Relaxed structures: P213 ZrOS(110) on I-42d CuInS2(110)

2 cells of ZrOS(110) on 2 of CuInS2(110), with [1-10] along [1-10]; the film is strained by −2.8% and −3.7% in the plane and +3.4% along its normal. The learned potential PET-MAD placed the film on the substrate, for up to three pairs of terminations. DFT then relaxed up to 6 Å on each side of the interface, with the rest of the substrate held and the rest of the film rigid, and the same atoms of each slab alone.

The interface (24 Cu, 24 In, 40 O, 88 S and 40 Zr atoms), relaxed in r2SCAN+rVV10:
216
Lattice="4.4591 6.3681 0 -9.0945 6.3681 0 0 0 57.6" pbc="T T F"
S 1.046 3.769 7.173
S -1.272 10.137 7.173
S -1.075 0.843 7.297
S -3.393 7.211 7.297
In -5.427 5.997 7.905
In 1.35 5.997 7.905
Cu -0.854 2.984 7.973
Cu -3.172 9.352 7.973
Cu -4.719 3.312 9.155
Cu 2.058 3.312 9.155
S -2.435 3.916 9.242
S -4.753 10.284 9.242
In -9.027 6.399 9.322
In -2.251 6.399 9.322
S -6.765 7.344 9.462
S 0.012 7.344 9.462
S -5.639 4.064 11.147
S 1.138 4.064 11.147
In -1.183 3.179 11.257
Cu -5.688 6.367 11.256
Cu 1.089 6.367 11.256
In -3.501 9.547 11.257
S -3.504 7.072 11.382
S 3.273 7.072 11.382
S -6.908 7.072 13.093
S -0.131 7.072 13.093
Cu 0 0 13.206
In -4.547 3.184 13.206
In 2.229 3.184 13.206
Cu -2.318 6.368 13.206
S -2.231 4.072 13.319
S -4.549 10.441 13.319
S -1.072 0.888 15.037
S -3.39 7.256 15.037
Cu -1.159 3.184 15.15
In -5.706 6.368 15.15
In 1.071 6.368 15.15
Cu -3.477 9.552 15.15
S 1.028 3.888 15.262
S -1.29 10.256 15.262
S -2.36 3.888 16.98
S -4.678 10.256 16.98
In 0 0 17.093
Cu -4.547 3.184 17.093
Cu 2.23 3.184 17.093
In -2.318 6.368 17.093
S -6.778 7.256 17.206
S -0.001 7.257 17.206
S -5.619 4.072 18.924
S 1.157 4.073 18.924
In -1.159 3.184 19.037
Cu -5.706 6.368 19.037
Cu 1.071 6.368 19.037
In -3.477 9.552 19.037
S -3.519 7.072 19.149
S 3.257 7.072 19.149
S -6.908 7.072 20.867
S -0.131 7.072 20.867
Cu 0 0 20.98
In -4.547 3.184 20.98
In 2.23 3.184 20.98
Cu -2.318 6.368 20.98
S -2.231 4.072 21.093
S -4.549 10.441 21.093
S -1.072 0.888 22.811
S -3.39 7.256 22.811
Cu -1.159 3.184 22.924
In -5.706 6.368 22.924
In 1.071 6.368 22.924
Cu -3.477 9.552 22.924
S 1.028 3.888 23.036
S -1.29 10.256 23.036
S -4.704 10.27 24.721
Cu -4.518 3.168 24.843
S -2.339 3.878 24.78
In -2.313 6.354 24.849
In -0.004 0.018 24.881
Cu -6.873 9.531 24.859
S -6.777 7.246 25.001
S 0 7.244 24.992
S -5.643 4.13 26.619
S 1.239 4.036 26.718
In -3.452 9.511 26.712
In -1.089 3.24 26.836
Cu 1.071 6.314 26.831
Cu -5.807 6.419 26.945
S -3.573 7.045 26.874
S 3.211 7.133 26.897
In -0.18 9.34 28.525
Cu -2.335 6.388 28.694
S -0.084 6.958 28.674
S -4.485 10.549 28.702
Cu -0.123 0.108 28.759
S -6.991 7.039 28.824
In -6.735 9.514 28.835
S -2.4 4.015 28.883
S 0.51 4.228 30.214
S -3.948 7.444 30.207
S -1.491 9.849 30.625
S 3.07 6.597 30.659
Zr -1.396 2.665 31.015
Zr -5.922 5.982 30.991
O -5.972 9.624 31.018
O -1.388 6.382 31.126
Zr 0.498 6.679 31.413
Zr -4.043 9.834 31.419
O 1.113 8.686 31.534
O -3.38 11.828 31.603
O 0.205 2.126 32.21
O -4.355 5.318 32.188
Zr 1.72 3.501 32.429
Zr -2.81 6.676 32.415
O 1.132 5.395 32.939
O -3.375 8.606 32.941
Zr -4.148 3.494 33.063
S -1.724 4.262 33.085
Zr -8.692 6.652 33.054
S -6.26 7.492 33.079
S -0.66 7.554 33.708
S -5.224 10.711 33.682
S 2.711 7.539 34.369
S -1.834 10.736 34.375
Zr 0.862 5.79 34.994
Zr -3.679 8.969 34.993
S 0.887 3.242 35.058
O -3.648 3.392 35.091
S -3.663 6.428 35.056
O -8.196 6.563 35.084
Zr -1.693 3.493 35.685
Zr -6.24 6.678 35.689
O -0.973 5.399 35.861
O -5.52 8.583 35.861
O 2.384 5.359 36.37
O -2.163 8.543 36.37
Zr 3.931 6.685 36.559
Zr -0.616 9.869 36.559
O -1.09 2.193 37.156
O -5.637 5.377 37.156
Zr -1.897 6.682 37.206
S 0.502 7.533 37.181
Zr -6.445 9.866 37.206
S -4.045 10.717 37.181
S -2.907 4.336 37.841
S -7.454 7.52 37.841
S 0.495 4.354 38.559
S -4.052 7.538 38.559
Zr -1.366 2.607 39.196
Zr -5.913 5.791 39.196
S 3.115 6.429 39.219
O -1.418 6.564 39.246
S -1.432 9.613 39.219
O -5.965 9.748 39.246
Zr 0.538 6.675 39.842
Zr -4.009 9.859 39.842
O 1.257 8.583 40.035
O -3.29 11.767 40.035
O 0.155 2.174 40.545
O -4.392 5.359 40.545
Zr 1.702 3.501 40.734
Zr -2.846 6.685 40.734
O 1.139 5.377 41.33
O -3.408 8.561 41.33
Zr -4.127 3.498 41.38
S -1.728 4.349 41.355
Zr -8.674 6.682 41.38
S -6.275 7.533 41.355
S -0.677 7.52 42.015
S -5.224 10.704 42.015
S 2.724 7.538 42.733
S -1.823 10.722 42.733
S 0.886 3.245 43.393
O -3.647 3.38 43.42
Zr 0.864 5.791 43.37
S -3.662 6.429 43.393
O -8.194 6.564 43.42
Zr -3.683 8.976 43.37
Zr -1.691 3.491 44.016
Zr -6.238 6.675 44.016
O -0.973 5.399 44.209
O -5.52 8.583 44.209
O 2.384 5.359 44.719
O -2.163 8.543 44.719
Zr 3.931 6.685 44.908
Zr -0.616 9.869 44.908
O -1.07 2.205 45.48
O -5.618 5.389 45.48
S 0.51 7.545 45.545
S -4.037 10.729 45.545
Zr -1.866 6.693 45.589
Zr -6.413 9.877 45.589
S -2.919 4.362 46.236
S -7.466 7.546 46.236
S 0.49 4.375 46.899
S -4.057 7.56 46.899
Zr -1.336 2.639 47.49
Zr -5.883 5.823 47.49
S 3.125 6.457 47.51
S -1.422 9.641 47.51
O -1.425 6.569 47.666
O -5.973 9.753 47.666
Zr 0.526 6.651 48.33
Zr -4.021 9.835 48.33
O -3.108 2.21 48.4
O -7.655 5.394 48.4
O -0.071 2.331 49.065
Zr 1.674 3.554 49.113
O -4.618 5.515 49.065
Zr -2.873 6.738 49.113
Zr -4.165 3.509 49.484
Zr -8.712 6.693 49.484
O 1.039 5.314 49.653
O -3.508 8.498 49.653
S -2.086 4.519 50.223
S -6.633 7.702 50.223
S -0.659 7.795 50.455
S -5.206 10.979 50.455

The strained slab of P213 ZrOS(110) alone (40 O, 40 S and 40 Zr atoms), relaxed in r2SCAN+rVV10:
120
Lattice="4.4591 6.3681 0 -9.0945 6.3681 0 0 0 33.6" pbc="T T F"
S 0.254 4.233 6.654
S -4.293 7.417 6.654
S 2.832 6.701 6.8
S -1.715 9.885 6.8
O -1.371 6.685 7.44
O -5.918 9.869 7.44
Zr -1.351 2.607 7.594
Zr -5.898 5.791 7.594
Zr 0.508 6.661 7.959
Zr -4.04 9.845 7.959
O 1.076 8.712 8.061
O -3.471 11.896 8.061
O 0.211 2.057 8.694
O -4.336 5.241 8.694
Zr 1.745 3.505 8.752
Zr -2.802 6.689 8.752
O 1.175 5.376 9.416
O -3.372 8.56 9.416
Zr -4.1 3.443 9.62
S -1.707 4.324 9.576
Zr -8.647 6.628 9.62
S -6.254 7.508 9.576
S -0.671 7.508 10.2
S -5.218 10.692 10.2
S 2.728 7.529 10.855
S -1.819 10.713 10.855
S 0.904 3.223 11.539
Zr 0.887 5.751 11.486
S -3.643 6.407 11.539
Zr -3.661 8.935 11.486
O -3.615 3.349 11.624
O -8.162 6.534 11.624
Zr -1.651 3.486 12.2
Zr -6.198 6.671 12.2
O -0.95 5.384 12.371
O -5.498 8.568 12.371
O 2.407 5.343 12.88
O -2.14 8.527 12.88
Zr 3.954 6.67 13.069
Zr -0.594 9.854 13.069
O -1.068 2.178 13.665
O -5.615 5.362 13.665
Zr -1.875 6.667 13.716
S 0.524 7.518 13.69
Zr -6.422 9.851 13.716
S -4.023 10.702 13.69
S -2.884 4.321 14.351
S -7.431 7.505 14.351
S 0.517 4.338 15.069
S -4.03 7.523 15.069
Zr -1.343 2.592 15.706
Zr -5.89 5.776 15.706
S 3.138 6.414 15.729
S -1.41 9.598 15.729
O -1.395 6.548 15.756
O -5.942 9.732 15.756
Zr 0.561 6.66 16.352
Zr -3.986 9.844 16.352
O 1.279 8.568 16.545
O -3.268 11.752 16.545
O 0.177 2.159 17.054
O -4.37 5.343 17.054
Zr 1.724 3.486 17.243
Zr -2.823 6.67 17.243
O 1.162 5.362 17.839
O -3.385 8.546 17.839
Zr -4.104 3.483 17.89
S -1.705 4.334 17.865
Zr -8.652 6.667 17.89
S -6.252 7.518 17.865
S -0.655 7.505 18.525
S -5.202 10.689 18.525
S 2.747 7.523 19.243
S -1.8 10.707 19.243
S 0.908 3.23 19.903
O -3.625 3.364 19.93
Zr 0.887 5.776 19.88
S -3.639 6.414 19.903
O -8.172 6.548 19.93
Zr -3.661 8.96 19.88
Zr -1.669 3.476 20.526
Zr -6.216 6.66 20.526
O -0.95 5.384 20.719
O -5.498 8.568 20.719
O 2.407 5.343 21.229
O -2.14 8.527 21.229
Zr 3.954 6.67 21.417
Zr -0.594 9.854 21.417
O -1.048 2.19 21.99
O -5.595 5.374 21.99
Zr -1.844 6.678 22.099
S 0.533 7.53 22.055
Zr -6.391 9.862 22.099
S -4.015 10.714 22.055
S -2.896 4.346 22.745
S -7.444 7.53 22.745
S 0.513 4.36 23.408
S -4.034 7.544 23.408
Zr -1.314 2.624 23.999
Zr -5.861 5.808 23.999
S 3.148 6.442 24.02
S -1.4 9.626 24.02
O -1.403 6.554 24.176
O -5.95 9.738 24.176
Zr 0.549 6.635 24.84
Zr -3.998 9.819 24.84
O -3.085 2.195 24.91
O -7.632 5.379 24.91
O -0.049 2.316 25.574
Zr 1.697 3.539 25.622
O -4.596 5.5 25.574
Zr -2.851 6.723 25.622
Zr -4.142 3.494 25.994
Zr -8.689 6.678 25.994
O 1.061 5.299 26.163
O -3.486 8.483 26.163
S -2.063 4.503 26.733
S -6.61 7.687 26.733
S -0.637 7.78 26.965
S -5.184 10.964 26.965
